Relaxed point defects in Ra2ZrTaO6 (P63/mmc)

Each is one defect in a periodic cell, named by the atoms that it adds and removes. Nearby atoms may have rearranged, and its site needn't be the most stable one. Unless it was free, the lattice is the bulk crystal's, which may come from another functional.

One O vacancy (O71Ra24Ta12Zr12), relaxed in r2SCAN:
119
Lattice="-9.0608 -5.2313 0 9.0608 -5.2313 0 0 0 19.1741" pbc="T T T"
O -1.509 -7.848 0.002
O 1.509 -7.848 0.002
O -6.046 -5.238 0.013
Ra -3.02 -5.232 -0.002
Ra 3.02 -5.232 -0.002
O 6.046 -5.238 0.013
O -1.51 -2.616 0.001
O 1.51 -2.616 0.001
Ra 0 -0.002 0.001
Zr -6.034 -3.484 1.171
Zr 0 -3.489 1.173
Zr 6.034 -3.484 1.171
O -1.483 -9.571 2.431
O 1.483 -9.571 2.431
O -3.029 -6.958 2.411
O 3.029 -6.958 2.411
O -4.516 -4.366 2.418
O -1.525 -4.381 2.409
O 1.525 -4.381 2.409
O 4.516 -4.366 2.418
O 0 -1.769 2.435
Ra 0 -6.957 2.565
Ra -3.014 -1.745 2.597
Ra 3.014 -1.745 2.597
Ta 0 -10.434 3.508
Ta -3.019 -5.235 3.518
Ta 3.019 -5.235 3.518
O -1.602 -6.076 4.794
O 1.602 -6.076 4.794
O -7.646 -6.018 4.794
O -4.446 -6.048 4.794
O 4.446 -6.048 4.794
O 7.646 -6.018 4.794
O -2.994 -3.593 4.794
O 2.994 -3.593 4.794
Ra -6.032 -3.49 4.794
Ra 0 -3.476 4.794
Ra 6.032 -3.49 4.794
Ta 0 -10.434 6.079
Ta -3.019 -5.235 6.069
Ta 3.019 -5.235 6.069
Ra 0 -6.957 7.022
Ra -3.014 -1.745 6.99
Ra 3.014 -1.745 6.99
O -1.483 -9.571 7.156
O 1.483 -9.571 7.156
O -3.029 -6.958 7.176
O 3.029 -6.958 7.176
O -4.516 -4.366 7.169
O -1.525 -4.381 7.178
O 1.525 -4.381 7.178
O 4.516 -4.366 7.169
O 0 -1.769 7.152
Zr -6.034 -3.484 8.416
Zr 0 -3.489 8.414
Zr 6.034 -3.484 8.416
O -1.509 -7.848 9.585
O 1.509 -7.848 9.585
O -6.046 -5.238 9.574
Ra -3.02 -5.232 9.589
O 0 -5.235 9.597
Ra 3.02 -5.232 9.589
O 6.046 -5.238 9.574
O -4.532 -2.62 9.592
O -1.51 -2.616 9.586
O 1.51 -2.616 9.586
O 4.532 -2.62 9.592
Ra 0 -0.002 9.586
Zr 0 -6.977 10.76
Zr -3.018 -1.744 10.756
Zr 3.018 -1.744 10.756
O 0 -8.737 12.002
O -4.519 -6.092 12.001
O -1.525 -6.099 12.005
O 1.525 -6.099 12.005
O 4.519 -6.092 12.001
O -3.019 -3.503 12.003
O 3.019 -3.503 12.003
O -1.497 -0.863 12.001
O 1.497 -0.863 12.001
Ra -6.04 -3.488 12.179
Ra 0 -3.491 12.177
Ra 6.04 -3.488 12.179
Ta -3.021 -5.232 13.106
Ta 3.021 -5.232 13.106
Ta 0 -0.002 13.106
Ra 0 -6.976 14.381
O -3.024 -6.875 14.381
O 3.024 -6.875 14.381
O -7.638 -4.411 14.381
O -4.443 -4.41 14.381
O -1.598 -4.412 14.381
O 1.598 -4.412 14.381
O 4.443 -4.41 14.381
O 7.638 -4.411 14.381
Ra -3.021 -1.745 14.381
Ra 3.021 -1.745 14.381
O 0 -1.644 14.381
Ta -3.021 -5.232 15.656
Ta 3.021 -5.232 15.656
Ta 0 -0.002 15.655
Ra -6.04 -3.488 16.583
Ra 0 -3.491 16.584
Ra 6.04 -3.488 16.583
O 0 -8.737 16.759
O -4.519 -6.092 16.761
O -1.525 -6.099 16.757
O 1.525 -6.099 16.757
O 4.519 -6.092 16.761
O -3.019 -3.503 16.758
O 3.019 -3.503 16.758
O -1.497 -0.863 16.76
O 1.497 -0.863 16.76
Zr 0 -6.977 18.001
Zr -3.018 -1.744 18.005
Zr 3.018 -1.744 18.005
O 0 -5.235 19.165
O -4.532 -2.62 19.169
O 4.532 -2.62 19.169
